Relaxed structures: I4/mcm W5Si3(100) on Pna21 CdP2(010)

1 cell of W5Si3(100) on 1 of CdP2(010), with [001] along [001]; the film is strained by +5.0% and +3.4% in the plane and −2.5% along its normal. The learned potential PET-MAD placed the film on the substrate, for up to three pairs of terminations. DFT then relaxed up to 6 Å on each side of the interface, with the rest of the substrate held and the rest of the film rigid, and the same atoms of each slab alone.

The strained slab of I4/mcm W5Si3(100) alone (18 Si and 30 W atoms), relaxed in r2SCAN+rVV10:
48
Lattice="5.1701 0 0 0 9.9192 0 0 0 26.88" pbc="T T F"
W 1.058 2.625 6.591
W 3.646 4.134 6.592
Si 3.649 1.646 7.023
Si 1.071 5.113 7.023
W 1.038 0.665 8.19
W 3.622 6.096 8.19
Si 2.334 8.343 8.523
Si 4.919 8.337 8.523
W 2.339 3.374 8.79
W 4.924 3.385 8.789
W 3.634 0.651 9.43
W 1.049 6.11 9.429
Si 1.053 1.712 10.38
Si 3.638 5.047 10.377
W 3.627 7.663 10.838
W 1.042 9.015 10.839
W 3.632 2.604 11.355
W 1.047 4.156 11.354
Si 3.639 0.077 11.865
Si 1.049 6.682 11.866
W 1.047 1.178 12.762
W 3.634 5.585 12.756
Si 2.339 3.381 13.442
Si 4.926 3.382 13.444
W 2.342 8.341 13.44
W 4.923 8.336 13.442
W 3.628 1.174 14.121
W 1.053 5.589 14.126
Si 1.043 0.061 15.01
Si 3.633 6.697 15.012
W 1.048 2.58 15.526
W 3.631 4.182 15.529
W 1.05 7.64 16.082
W 3.628 9.04 16.079
Si 3.629 1.712 16.489
Si 1.056 5.047 16.492
W 1.051 0.622 17.45
W 3.632 6.146 17.455
W 2.342 3.375 18.062
W 4.928 3.378 18.054
Si 2.337 8.34 18.345
Si 4.922 8.344 18.342
W 3.635 0.704 18.727
W 1.044 6.06 18.73
Si 1.035 1.582 19.775
Si 3.644 5.172 19.769
W 3.628 2.739 20.35
W 1.041 4.023 20.35
